Computed properties of In8SnPb (C2/m)

This crystal was built from In4Sn (C2/m; itself a constructed crystal) by replacing 50% of the Sn by Pb in an ordered pattern.

How was it computed?
We optimised the atoms and lattice with plane-wave r2SCAN in our DFT code, keeping the symmetry. For comparison we relaxed it with PBEsol (our DFT code) and SG4 (VASP).

Computing times, on virtual CPUs of a shared AMD EPYC server
Method | k-points | One run
r2SCAN (our DFT code) | 9×6×9 | 2.1 min on 2 CPUs
PBEsol (our DFT code) | 9×6×9 | 74 s on 2 CPUs
SG4 (VASP) | 9×6×9 | not given
r2SCAN+SOC (our DFT code) | 9×6×9 | 2.3 min on 8 CPUs
HSE12 (our DFT code) | 9×6×9 | 92 s on 16 CPUs
HSE06 (our DFT code) | 9×6×9 | 83 s on 16 CPUs
One run is the wall time to compute the 10-atom cell from scratch, at fixed geometry with those k-points, plus any analysis of its bands, orbitals and charges, which differs between methods.

SG4 is a GGA for solids, built on the semiclassical atom's expansion to fourth order. The density of states is a broadened average over interpolated bands, and can be 20% or more from the value at the Fermi level itself. The k-mesh alone can make changes of about 3% in the density of states, so its trend here is hardly resolved.

Where are the atoms?
The crystal is monoclinic (C2/m). Its primitive cell in POSCAR format:
In8SnPb
1.0
1.8501 2.9516 0
-4.753 2.9792 -0.0134
3.2168 0.0393 13.845
In Pb Sn
8 1 1
Direct
0.7008 0.0775 0.5983
0.2007 0.5715 0.5986
0.7993 0.4285 0.4014
0.2992 0.9225 0.4017
0.9 0.6425 0.2
0.3957 0.1467 0.2086
0.6043 0.8533 0.7914
0.1 0.3575 0.8
0 0 0
0.5 0.5 0

What does the calculation predict?
Property | r2SCAN | PBEsol | SG4
Formation energy (eV/atom) | 0.030 | 0.005 | −0.006
Volume per atom (Å³) | 27.04 | 26.21 | 25.99
Bulk modulus (GPa) | n/a | 45 | n/a
Density of states within 0.4 eV of E_F (states/eV per atom) | 0.44 | 0.46 | 0.46
Shear modulus (GPa) | n/a | 7 | n/a
Debye temperature from elasticity (K) | n/a | 110 | n/a

It has no band gap in r2SCAN, and the states at the Fermi level are mainly In p and In s. It has none in HSE12 or HSE06 either. The machine-learned potential PET-OMAD-S has no result, as it relaxes the crystal to another structure.

What is known of its stability?
At 0 K, PBEsol finds no imaginary vibration at the zone centre. In r2SCAN it is unstable against its elements.